Relaxed structures from a DFT study of these cases:
- bis(tert-butylimido)bis(dimethylamido)molybdenum adsorbed on a full inhibitor layer of butanal (bound by butanal → C4H7O* + ½ H2; 4.0 per nm²) on bare W(110)
- the reaction [C4H7O]* + Mo(NtBu)2(NMe2)2 → NMe2* + [C4H7O]Mo(NtBu)2(NMe2)* (Mo(NtBu)2(NMe2)2 = bis(tert-butylimido)bis(dimethylamido)molybdenum) at a full inhibitor layer of butanal (bound by butanal → C4H7O* + ½ H2; 4.0 per nm²) on bare W(110)
- the reaction Mo(NtBu)2(NMe2)2 → Mo(NtBu)2(NMe2)* + NMe2* (Mo(NtBu)2(NMe2)2 = bis(tert-butylimido)bis(dimethylamido)molybdenum) at a full inhibitor layer of butanal (bound by butanal → C4H7O* + ½ H2; 4.0 per nm²) on bare W(110)
- the reaction Mo(NtBu)2(NMe2)2 → Mo(NtBu)(NMe2)2* + NtBu* (Mo(NtBu)2(NMe2)2 = bis(tert-butylimido)bis(dimethylamido)molybdenum) at a full inhibitor layer of butanal (bound by butanal → C4H7O* + ½ H2; 4.0 per nm²) on bare W(110)
- bis(tert-butylimido)bis(dimethylamido)molybdenum adsorbed on a full inhibitor layer of butanal (bound by butanal → C4H7O* + ½ H2; 4.0 per nm²), less one molecule per cell, on bare W(110)
- the reaction Mo(NtBu)2(NMe2)2 → Mo(NtBu)2(NMe2)* + NMe2* (Mo(NtBu)2(NMe2)2 = bis(tert-butylimido)bis(dimethylamido)molybdenum) at a full inhibitor layer of butanal (bound by butanal → C4H7O* + ½ H2; 4.0 per nm²), less one molecule per cell, on bare W(110)
- the reaction [C4H7O]* + Mo(NtBu)2(NMe2)2 → NMe2* + [C4H7O]Mo(NtBu)2(NMe2)* (Mo(NtBu)2(NMe2)2 = bis(tert-butylimido)bis(dimethylamido)molybdenum) at a full inhibitor layer of butanal (bound by butanal → C4H7O* + ½ H2; 4.0 per nm²), less one molecule per cell, on bare W(110)
- the reaction Mo(NtBu)2(NMe2)2 → Mo(NtBu)(NMe2)2* + NtBu* (Mo(NtBu)2(NMe2)2 = bis(tert-butylimido)bis(dimethylamido)molybdenum) at a full inhibitor layer of butanal (bound by butanal → C4H7O* + ½ H2; 4.0 per nm²), less one molecule per cell, on bare W(110)

They can include metastable forms and reference structures, such as a clean host or a free molecule. Learned potentials proposed many of the starting structures, and made any amorphous part.

A slab (C36H72MoN4O6W84), relaxed in r2SCAN+rVV10 with the first 42 atoms held:
203
Lattice="12.9382 0 0 -5.9863 11.47 0 0 0 30" pbc="T T F"
W 3.862 0.273 6
W 11.586 0.819 6
W 6.373 1.365 6
W 1.159 1.912 6
W 8.883 2.458 6
W 3.669 3.004 6
W -1.545 3.55 6
W 6.179 4.096 6
W 0.965 4.643 6
W 8.69 5.189 6
W 3.476 5.735 6
W -1.738 6.281 6
W 5.986 6.827 6
W 0.772 7.374 6
W 8.497 7.92 6
W 3.283 8.466 6
W -1.931 9.012 6
W 5.793 9.558 6
W 0.579 10.104 6
W -4.635 10.651 6
W 3.09 11.197 6
W 0 0 8.235
W 7.724 0.546 8.235
W 2.51 1.092 8.235
W 10.235 1.639 8.235
W 5.021 2.185 8.235
W -0.193 2.731 8.235
W 7.531 3.277 8.235
W 2.317 3.823 8.235
W 10.042 4.37 8.235
W 4.828 4.916 8.235
W -0.386 5.462 8.235
W 7.338 6.008 8.235
W 2.124 6.554 8.235
W -3.09 7.101 8.235
W 4.635 7.647 8.235
W -0.579 8.193 8.235
W 7.145 8.739 8.235
W 1.931 9.285 8.235
W -3.283 9.832 8.235
W 4.441 10.378 8.235
W -0.772 10.924 8.235
W 6.372 1.356 10.408
W -1.548 3.558 10.448
W 8.691 5.181 10.408
W 0.77 7.382 10.449
W -1.932 9.005 10.411
W 3.862 0.262 10.489
W 11.584 0.824 10.471
W 1.167 1.896 10.485
W 8.875 2.465 10.473
W 3.654 3 10.508
W 6.182 4.087 10.488
W 0.961 4.649 10.467
W 3.486 5.722 10.483
W -1.746 6.289 10.474
W 5.972 6.825 10.508
W 8.498 7.91 10.489
W 3.28 8.477 10.472
W 5.801 9.545 10.491
W 0.572 10.111 10.476
W -4.649 10.647 10.511
W 3.089 11.203 10.455
W 10.231 1.64 12.553
W 5 2.15 12.631
W 7.537 3.261 12.565
W 2.27 3.821 12.639
W -0.389 5.453 12.553
W 7.322 5.972 12.635
W -3.085 7.082 12.567
W 4.588 7.648 12.644
W 1.931 9.279 12.564
W -3.307 9.798 12.639
W -0.769 10.902 12.568
W -0.202 2.765 12.75
W 2.113 6.593 12.743
W 6.91 11.467 12.653
W 7.693 0.54 12.769
W 2.496 1.066 12.835
W 10.017 4.363 12.774
W 4.815 4.892 12.828
W -0.601 8.185 12.77
W 7.133 8.716 12.83
W 4.436 10.423 12.779
O 1.179 0.407 14.392
C 9.43 0.457 14.434
O 3.479 4.252 14.37
O 5.804 8.068 14.371
C -1.165 4.236 14.453
C 1.141 8.044 14.467
H 9.964 1.44 14.639
C 4.021 1.875 14.619
C 4.441 3.278 14.606
C 6.343 5.694 14.623
C 6.764 7.094 14.617
C -3.845 10.904 14.637
O 8.071 0.607 14.697
O 10.412 4.379 14.703
H -0.628 5.21 14.669
O -0.22 8.188 14.705
H 1.684 9.011 14.694
C -4.268 9.503 14.655
H 2.922 1.887 14.827
H 5.239 5.711 14.8
C -0.429 3.054 14.937
C 1.862 6.846 14.93
H 7.583 9.497 14.898
C 4.183 10.768 14.968
H -1.125 2.307 15.326
H 1.149 6.106 15.297
H -3.449 7.582 15.277
H 3.461 10.04 15.346
H 5.122 3.564 15.399
H 7.078 3.795 15.385
H 7.447 7.385 15.409
H -3.152 11.202 15.417
H -1.186 11.462 15.405
H 1.405 4.023 15.531
H -2.389 8.938 15.518
H 5.842 1.366 15.622
C -3.436 8.635 15.604
H 6.205 11.309 15.603
C 4.79 1.063 15.66
C 7.068 4.857 15.673
H 8.123 5.15 15.681
H 3.774 6.279 15.728
H 3.472 7.997 15.773
C 0.703 3.282 15.921
C 2.999 7.022 15.921
H 1.264 2.347 16.02
C 5.238 11.052 16.043
H 5.709 8.983 16.51
H 10.915 0.466 16.618
H 10.205 2.669 17.043
C 5.404 9.896 17.023
H 0.898 11.139 17.031
H 3.2 0.936 17.148
C 4.231 1.294 17.06
H 8.569 3.3 17.056
H 5.381 4.812 17.054
C 6.452 5.036 17.062
C -3.876 8.733 17.064
H 8.822 1.563 17.23
H -0.334 4.668 17.239
H 8.033 8.393 17.204
H 1.673 9.559 17.194
H 4.223 2.363 17.292
C 0.202 3.716 17.297
H 6.559 6.071 17.401
C 2.536 6.847 17.365
H -3.826 9.768 17.415
C 9.217 2.545 17.493
H 2.254 5.807 17.547
H 4.46 9.684 17.534
H 1.659 7.46 17.578
H -0.485 2.972 17.708
H -3.227 8.133 17.705
C 1.463 10.499 17.71
H 4.833 0.808 17.827
H 6.916 4.383 17.803
H 6.149 10.134 17.786
H 2.412 10.993 17.928
H 1.027 3.836 18.006
H -1.217 10.059 17.976
H 3.325 7.113 18.074
H -0.397 8.519 18.25
C -0.614 9.496 18.69
H -2.174 4.315 18.915
C 9.302 2.712 19.012
H 9.082 4.87 18.956
C 0.688 10.244 19.006
H 11.277 1.82 19.21
H 9.935 0.666 19.342
H 4.322 4.523 19.325
H 3.015 2.49 19.445
C 9.781 4.13 19.351
N 6.36 0.026 19.65
C 10.267 1.674 19.601
N 8.003 2.519 19.612
H 1.797 8.455 19.553
H -1.202 9.348 19.599
H 5.948 4.564 20.04
C 1.539 9.423 19.984
N 4.994 2.7 20.138
C 4.948 4.146 20.149
H 3.727 1.029 20.156
C 3.674 2.114 20.242
H 2.459 9.962 20.221
Mo 6.647 1.637 20.301
H 9.848 4.262 20.433
H 10.298 1.758 20.689
H 0.991 9.255 20.913
H 4.514 4.528 21.085
H 3.198 2.363 21.202
N 7.134 1.354 22.186
H 8.393 3.024 22.315
H 0.014 11.073 22.4
C 8.013 2.221 22.943
C 6.648 0.25 22.989
H 8.867 1.656 23.345
H 1.497 11.119 23.376
H 7.489 2.671 23.798
H 6.077 0.613 23.855

A slab (C36H72MoN4O6W84), relaxed in r2SCAN+rVV10 with the first 42 atoms held:
203
Lattice="12.9382 0 0 -5.9863 11.47 0 0 0 30" pbc="T T F"
W 3.862 0.273 6
W 11.586 0.819 6
W 6.373 1.365 6
W 1.159 1.912 6
W 8.883 2.458 6
W 3.669 3.004 6
W -1.545 3.55 6
W 6.179 4.096 6
W 0.965 4.643 6
W 8.69 5.189 6
W 3.476 5.735 6
W -1.738 6.281 6
W 5.986 6.827 6
W 0.772 7.374 6
W 8.497 7.92 6
W 3.283 8.466 6
W -1.931 9.012 6
W 5.793 9.558 6
W 0.579 10.104 6
W -4.635 10.651 6
W 3.09 11.197 6
W 0 0 8.235
W 7.724 0.546 8.235
W 2.51 1.092 8.235
W 10.235 1.639 8.235
W 5.021 2.185 8.235
W -0.193 2.731 8.235
W 7.531 3.277 8.235
W 2.317 3.823 8.235
W 10.042 4.37 8.235
W 4.828 4.916 8.235
W -0.386 5.462 8.235
W 7.338 6.008 8.235
W 2.124 6.554 8.235
W -3.09 7.101 8.235
W 4.635 7.647 8.235
W -0.579 8.193 8.235
W 7.145 8.739 8.235
W 1.931 9.285 8.235
W -3.283 9.832 8.235
W 4.441 10.378 8.235
W -0.772 10.924 8.235
W 6.372 1.357 10.409
W 8.689 5.18 10.409
W -1.932 9.003 10.408
W 3.863 0.263 10.488
W 11.583 0.826 10.468
W 1.167 1.898 10.485
W 8.874 2.465 10.475
W 3.655 3.001 10.509
W -1.548 3.558 10.45
W 6.18 4.086 10.489
W 0.964 4.65 10.47
W 3.485 5.721 10.487
W -1.746 6.288 10.474
W 5.972 6.824 10.51
W 0.77 7.38 10.451
W 8.497 7.909 10.488
W 3.28 8.472 10.47
W 5.801 9.543 10.485
W 0.571 10.112 10.474
W -4.649 10.647 10.508
W 3.086 11.204 10.45
W 10.234 1.632 12.558
W 5 2.151 12.634
W 7.536 3.259 12.569
W 2.275 3.823 12.648
W -0.386 5.456 12.557
W 7.318 5.974 12.635
W -3.085 7.081 12.566
W 1.929 9.281 12.557
W -3.306 9.795 12.634
W -0.768 10.906 12.566
W 6.905 11.466 12.643
W 4.592 7.644 12.652
W 7.699 0.539 12.77
W 2.496 1.07 12.827
W -0.205 2.767 12.751
W 10.017 4.361 12.769
W 4.815 4.894 12.832
W 2.115 6.59 12.758
W -0.607 8.185 12.768
W 7.131 8.714 12.832
W 4.428 10.412 12.752
O 1.17 0.425 14.373
O 3.502 4.24 14.385
C 1.14 8.074 14.445
O 5.816 8.059 14.385
C 9.457 0.423 14.454
C -1.169 4.247 14.451
C 4.023 1.861 14.632
C 4.455 3.258 14.626
C 6.35 5.684 14.635
C 6.775 7.084 14.628
C -4.273 9.518 14.636
C -3.855 10.921 14.61
O 8.096 0.567 14.701
H 9.994 1.399 14.669
O 10.41 4.392 14.701
H -0.629 5.221 14.666
O -0.22 8.223 14.7
H 1.681 9.049 14.659
H 2.926 1.878 14.839
C -0.443 3.062 14.94
H 5.255 5.693 14.854
C 1.869 6.894 14.944
H 7.573 9.52 14.859
C 4.196 10.709 14.942
H 7.142 3.77 15.322
H 1.157 6.168 15.346
H -1.188 11.411 15.307
H -1.154 2.342 15.355
H 5.148 3.544 15.411
H 7.465 7.375 15.415
H -3.487 7.632 15.411
H 3.486 9.99 15.361
H -3.166 11.214 15.394
H 12.034 0.193 15.492
H 1.407 4.015 15.503
C 4.79 0.994 15.63
H 5.843 1.294 15.615
C 7.135 4.828 15.63
H 8.187 5.132 15.593
H 3.695 7.867 15.556
H -2.419 8.992 15.566
C -3.471 8.705 15.654
C 0.701 3.286 15.911
C 5.351 10.927 15.901
H 1.252 2.346 16.013
C 2.976 7.144 15.953
H 5.907 9.987 15.984
H 3.53 6.209 16.1
C 4.234 1.109 17.049
H 3.167 0.871 17.086
H 5.558 4.651 17.126
C 6.601 4.971 17.051
C -3.953 8.945 17.083
H 10.363 0.857 17.248
H -0.292 4.708 17.217
H 1.884 8.574 17.174
H 7.976 8.552 17.245
C 0.225 3.748 17.286
C 2.435 7.636 17.295
H -3.983 10.016 17.303
C 4.895 11.366 17.289
H 4.35 2.128 17.431
H 6.64 6.016 17.372
H 4.756 0.433 17.728
H 7.88 0.607 17.658
H -0.476 3.03 17.722
H -2.142 5.987 17.721
H 1.747 6.905 17.731
H 4.201 10.637 17.717
H 6.725 1.941 17.825
H 7.183 4.388 17.764
H 9.751 4.562 17.834
H -3.287 8.473 17.805
H 8.461 2.266 17.897
H 9.042 6.183 17.871
H 11.728 -0.001 17.974
H 1.064 3.867 17.979
H 3.241 7.809 18.013
C 7.682 1.55 18.173
C 9.895 5.584 18.191
H 4.109 4.804 19.02
H 5.279 6.887 19.125
H 0.796 10.84 19.573
C 7.651 1.36 19.694
C -2.919 5.613 19.719
H -1.697 7.414 19.743
H 5.596 0.672 19.799
H 10.932 3.653 19.827
H -0.84 4.986 19.774
H 3.296 11.402 19.795
H 9.79 1.626 19.912
H -3.436 7.709 19.946
C 4.488 4.535 20.02
C 6.59 0.32 20.078
H 4.602 3.453 20.069
C 5.655 6.628 20.127
C 9.022 0.91 20.206
C -1.805 4.666 20.176
C -2.615 7.038 20.202
N 7.295 2.608 20.319
N 5.751 5.192 20.281
N 8.771 5.205 20.308
H 6.63 7.096 20.26
H 3.718 4.835 20.746
Mo 7.393 4.272 20.872
H 4.96 7.066 20.857
H 6.601 0.149 21.156
H 9.011 0.842 21.295
H -1.746 4.651 21.266
H -2.49 7.049 21.286
N 7.538 4.197 22.833
H 6.598 2.333 23.024
H 8.552 6.024 23.001
C 7.053 3.101 23.647
C 8.183 5.218 23.632
H 7.875 2.646 24.219
H 9.031 4.799 24.193
H 6.303 3.448 24.371
H 7.485 5.646 24.365

A slab (C36H72MoN4O6W84), relaxed in r2SCAN+rVV10 with the first 42 atoms held:
203
Lattice="12.9382 0 0 -5.9863 11.47 0 0 0 30" pbc="T T F"
W 3.862 0.273 6
W 11.586 0.819 6
W 6.373 1.365 6
W 1.159 1.912 6
W 8.883 2.458 6
W 3.669 3.004 6
W -1.545 3.55 6
W 6.179 4.096 6
W 0.965 4.643 6
W 8.69 5.189 6
W 3.476 5.735 6
W -1.738 6.281 6
W 5.986 6.827 6
W 0.772 7.374 6
W 8.497 7.92 6
W 3.283 8.466 6
W -1.931 9.012 6
W 5.793 9.558 6
W 0.579 10.104 6
W -4.635 10.651 6
W 3.09 11.197 6
W 0 0 8.235
W 7.724 0.546 8.235
W 2.51 1.092 8.235
W 10.235 1.639 8.235
W 5.021 2.185 8.235
W -0.193 2.731 8.235
W 7.531 3.277 8.235
W 2.317 3.823 8.235
W 10.042 4.37 8.235
W 4.828 4.916 8.235
W -0.386 5.462 8.235
W 7.338 6.008 8.235
W 2.124 6.554 8.235
W -3.09 7.101 8.235
W 4.635 7.647 8.235
W -0.579 8.193 8.235
W 7.145 8.739 8.235
W 1.931 9.285 8.235
W -3.283 9.832 8.235
W 4.441 10.378 8.235
W -0.772 10.924 8.235
W 6.366 1.36 10.449
W 8.683 5.178 10.413
W 0.778 7.371 10.447
W -1.925 9.002 10.398
W 0.569 10.09 10.447
W 3.098 11.205 10.397
W 3.859 0.287 10.493
W 11.582 0.837 10.51
W 1.16 1.881 10.513
W 8.887 2.479 10.462
W 3.665 3 10.518
W -1.543 3.549 10.46
W 6.17 4.078 10.495
W 0.973 4.639 10.465
W 3.494 5.724 10.489
W -1.743 6.281 10.463
W 5.977 6.835 10.504
W 8.499 7.909 10.469
W 3.284 8.476 10.468
W 5.808 9.575 10.532
W -4.653 10.656 10.519
W -0.377 5.458 12.545
W -3.081 7.069 12.533
W -0.805 10.821 12.533
W 7.637 0.567 12.592
W 10.18 1.636 12.606
W 7.572 3.317 12.555
W 2.276 3.833 12.608
W 4.623 7.673 12.623
W 1.946 9.343 12.557
W -3.276 9.801 12.596
W 7.3 5.972 12.677
W 2.132 6.62 12.73
W 4.349 10.459 12.736
W 12.857 0.023 12.846
W -0.212 2.76 12.785
W 10.026 4.371 12.777
W 4.858 4.887 12.837
W -0.579 8.161 12.752
W 7.217 8.68 12.786
W 2.469 1.076 12.874
W 4.97 2.11 12.867
N 6.494 1.118 14.302
O 3.442 4.509 14.326
O 5.836 8.169 14.335
C -1.168 4.326 14.426
C 1.149 8.096 14.4
O 1.356 0.33 14.489
H 2.557 2.4 14.549
H 4.966 9.859 14.483
C 4.316 3.441 14.625
H -0.626 5.321 14.594
C 6.79 7.188 14.57
H 1.71 9.082 14.576
C -4.106 9.395 14.612
C -3.672 10.792 14.613
H -0.75 10.84 14.647
C 10.257 0.337 14.66
H 10.548 1.415 14.746
H 7.33 3.043 14.693
O 10.418 4.484 14.706
C 6.321 5.808 14.715
O -0.196 8.228 14.701
C 5.457 10.903 14.664
C 3.635 2.134 14.77
H 7.758 9.371 14.84
H 5.223 5.857 14.852
C 1.953 6.976 14.906
C -0.42 3.187 14.973
C 0.11 11.405 15.08
C 7.12 2.081 15.201
H -3.358 7.434 15.203
H 0.943 10.722 15.217
H 1.295 6.189 15.28
H 7.484 7.49 15.348
H -2.9 11.036 15.33
H -1.109 2.487 15.446
H -2.231 8.745 15.406
H 4.966 3.708 15.452
H 1.389 4.241 15.465
C -3.285 8.488 15.525
O 9.306 0.016 15.646
H 8.067 1.728 15.604
H 4.015 6.886 15.595
C 0.706 3.525 15.929
H 8.057 5.409 15.886
C 3.052 7.282 15.917
H 6.442 2.317 16.031
H 6.864 4.159 16.048
C 6.979 5.23 15.965
H 3.208 8.367 15.989
H 6.873 9.95 16.034
H 5.755 0.224 16.071
H 1.291 2.623 16.107
C 6.002 10.598 16.075
C 3.581 1.593 16.221
H 4.235 0.746 16.406
H 0.2 0.925 16.407
H 2.573 1.196 16.359
H 5.244 10.019 16.609
C 12.348 0.357 16.892
H 11.492 1.023 17.037
C -3.66 8.603 17.004
H 3.239 3.537 17.14
H 8.747 3.894 17.132
H -0.384 4.967 17.143
H 1.446 9.132 17.11
H 10.46 3.541 17.198
H 2.724 5.595 17.208
C 6.408 5.86 17.234
H 6.384 6.949 17.16
H 8.252 8.278 17.199
H -0.259 9.544 17.241
C 3.816 2.629 17.32
C 0.216 4.061 17.271
C 2.739 6.684 17.283
H -3.576 9.641 17.34
H 4.867 2.916 17.415
H 5.38 5.526 17.403
Mo 8.92 0.013 17.583
H -2.995 7.993 17.62
H 1.76 6.996 17.654
C 0.715 9.632 17.746
H -0.404 3.32 17.776
C 9.605 3.851 17.796
H 12.689 0.056 17.886
H 1.049 4.303 17.936
N 1.064 11.024 17.944
H 3.492 6.96 18.023
H 6.999 5.597 18.114
H 9.8 4.852 18.19
N 9.036 1.593 18.298
H 3.506 2.22 18.285
H 5.087 0.096 18.439
N 3.822 10.292 18.523
H 5.226 8.041 18.608
H 0.663 9.087 18.699
C 6.113 0.229 18.812
H 6.357 9.388 18.777
H 6.331 1.293 18.859
C 9.334 2.857 18.925
H 7.235 3.395 19.071
H 11.387 2.292 19.333
C 5.581 8.815 19.288
C 8.102 3.291 19.727
C 4.422 9.725 19.705
H 2.961 8.117 19.797
H 0.152 11.288 19.833
C 10.545 2.751 19.852
H 5.669 11.449 20.123
H 10.844 3.75 20.178
H 8.292 4.256 20.2
H 6.023 8.334 20.163
C 3.349 8.907 20.439
H 7.869 2.559 20.503
C 4.933 10.826 20.633
H 10.316 2.153 20.733
H 2.52 9.557 20.726
H 4.103 11.461 20.945
H 3.767 8.454 21.341
H 5.395 10.392 21.522

A slab (C36H72MoN4O6W84), relaxed in r2SCAN+rVV10 with the first 42 atoms held:
203
Lattice="12.9382 0 0 -5.9863 11.47 0 0 0 30" pbc="T T F"
W 3.862 0.273 6
W 11.586 0.819 6
W 6.373 1.365 6
W 1.159 1.912 6
W 8.883 2.458 6
W 3.669 3.004 6
W -1.545 3.55 6
W 6.179 4.096 6
W 0.965 4.643 6
W 8.69 5.189 6
W 3.476 5.735 6
W -1.738 6.281 6
W 5.986 6.827 6
W 0.772 7.374 6
W 8.497 7.92 6
W 3.283 8.466 6
W -1.931 9.012 6
W 5.793 9.558 6
W 0.579 10.104 6
W -4.635 10.651 6
W 3.09 11.197 6
W 0 0 8.235
W 7.724 0.546 8.235
W 2.51 1.092 8.235
W 10.235 1.639 8.235
W 5.021 2.185 8.235
W -0.193 2.731 8.235
W 7.531 3.277 8.235
W 2.317 3.823 8.235
W 10.042 4.37 8.235
W 4.828 4.916 8.235
W -0.386 5.462 8.235
W 7.338 6.008 8.235
W 2.124 6.554 8.235
W -3.09 7.101 8.235
W 4.635 7.647 8.235
W -0.579 8.193 8.235
W 7.145 8.739 8.235
W 1.931 9.285 8.235
W -3.283 9.832 8.235
W 4.441 10.378 8.235
W -0.772 10.924 8.235
W 6.367 1.359 10.448
W 8.684 5.177 10.412
W 0.778 7.371 10.447
W -1.925 9.002 10.398
W 0.568 10.089 10.448
W 3.098 11.205 10.395
W 3.859 0.286 10.493
W 11.583 0.837 10.508
W 1.161 1.881 10.512
W 8.887 2.479 10.461
W 3.665 3 10.517
W -1.543 3.549 10.459
W 6.17 4.078 10.494
W 0.973 4.64 10.464
W 3.495 5.724 10.488
W -1.744 6.281 10.463
W 5.977 6.834 10.504
W 8.498 7.908 10.47
W 3.284 8.476 10.468
W 5.807 9.575 10.53
W -4.654 10.656 10.519
W -0.377 5.458 12.544
W -3.081 7.069 12.535
W -0.805 10.822 12.535
W 7.638 0.564 12.587
W 10.182 1.637 12.604
W 7.575 3.315 12.554
W 2.275 3.833 12.607
W 4.623 7.673 12.625
W 1.947 9.342 12.559
W -3.276 9.801 12.593
W 7.302 5.971 12.678
W 2.133 6.619 12.73
W 4.35 10.458 12.733
W 12.858 0.022 12.845
W -0.212 2.761 12.784
W 10.027 4.371 12.777
W 4.856 4.888 12.834
W -0.578 8.162 12.752
W 7.215 8.679 12.787
W 2.47 1.078 12.87
W 4.969 2.108 12.863
N 6.499 1.124 14.296
O 3.445 4.505 14.325
O 5.832 8.164 14.337
C -1.166 4.324 14.425
C 1.151 8.095 14.403
O 1.361 0.326 14.486
H 2.558 2.399 14.546
H 4.959 9.862 14.476
C 4.318 3.437 14.622
H -0.627 5.32 14.595
C 6.79 7.186 14.572
H 1.715 9.077 14.585
C -4.107 9.391 14.611
C -3.668 10.786 14.611
C 10.263 0.349 14.655
H 10.566 1.425 14.732
H 7.285 3.072 14.669
O 10.419 4.477 14.707
C 6.329 5.802 14.719
O -0.196 8.235 14.701
H -0.726 10.838 14.659
C 5.457 10.906 14.658
C 3.636 2.131 14.765
H 7.757 9.373 14.841
H 5.229 5.847 14.852
C 1.945 6.965 14.906
C -0.422 3.182 14.97
C 0.127 11.416 15.086
C 7.127 2.101 15.178
H -3.359 7.427 15.192
H 0.966 10.741 15.229
H 1.275 6.182 15.267
H 7.483 7.49 15.349
H -2.895 11.029 15.327
H -1.113 2.486 15.445
H 4.971 3.702 15.447
H -2.231 8.738 15.401
H 1.391 4.23 15.473
C -3.285 8.48 15.519
O 9.315 0.044 15.647
H 8.095 1.778 15.556
H 3.992 6.83 15.625
C 0.704 3.513 15.929
H 8.061 5.425 15.903
C 3.034 7.249 15.933
H 6.467 2.318 16.028
C 6.986 5.229 15.973
H 3.211 8.331 16.008
H 6.836 9.911 16.037
H 5.771 0.245 16.075
H 1.285 2.608 16.103
H 6.891 4.155 16.058
C 5.989 10.592 16.072
C 3.582 1.588 16.216
H 4.233 0.739 16.4
H 0.239 0.887 16.396
H 2.573 1.194 16.354
H 5.209 10.045 16.604
C 12.37 0.344 16.881
H 11.532 1.035 17.017
C -3.659 8.586 16.999
H 3.245 3.534 17.133
H -0.361 4.966 17.151
H 2.62 5.565 17.2
C 6.39 5.85 17.235
H 6.386 6.94 17.176
H 8.253 8.263 17.193
H 1.526 9.181 17.176
H -0.188 9.578 17.23
C 3.82 2.625 17.313
H 10.406 3.76 17.292
C 0.207 4.038 17.273
C 2.679 6.651 17.29
H -3.572 9.622 17.342
H 4.871 2.911 17.406
H 8.726 4.232 17.436
H 5.353 5.53 17.371
Mo 8.935 0.111 17.585
H 1.706 6.996 17.649
H -2.995 7.97 17.61
H -0.449 3.308 17.747
C 0.763 9.686 17.771
H 12.695 0.042 17.881
C 9.629 4.03 18.004
H 1.032 4.238 17.961
H 3.429 6.88 18.048
N 1.093 11.085 17.958
H 6.951 5.567 18.129
N 9.006 1.73 18.23
H 3.511 2.218 18.279
H 5.064 8.161 18.326
H 5.103 0.135 18.421
H 9.931 4.942 18.527
N 3.871 10.466 18.574
H 0.676 9.16 18.732
H 6.346 9.32 18.687
C 6.122 0.29 18.803
H 6.325 1.358 18.834
C 9.367 2.896 18.996
C 5.503 8.772 19.112
H 11.409 2.21 19.246
H 7.291 3.458 19.302
H 2.865 8.253 19.675
C 4.453 9.737 19.67
H 0.157 11.367 19.831
C 10.604 2.624 19.853
C 8.182 3.255 19.9
H 5.878 8.114 19.9
H 5.845 11.319 20.194
H 10.954 3.553 20.309
C 3.333 8.952 20.368
H 8.417 4.15 20.48
H 10.374 1.913 20.644
H 7.963 2.438 20.589
H 2.569 9.642 20.733
C 5.105 10.683 20.68
H 4.35 11.319 21.144
H 3.734 8.391 21.216
H 5.599 10.106 21.465
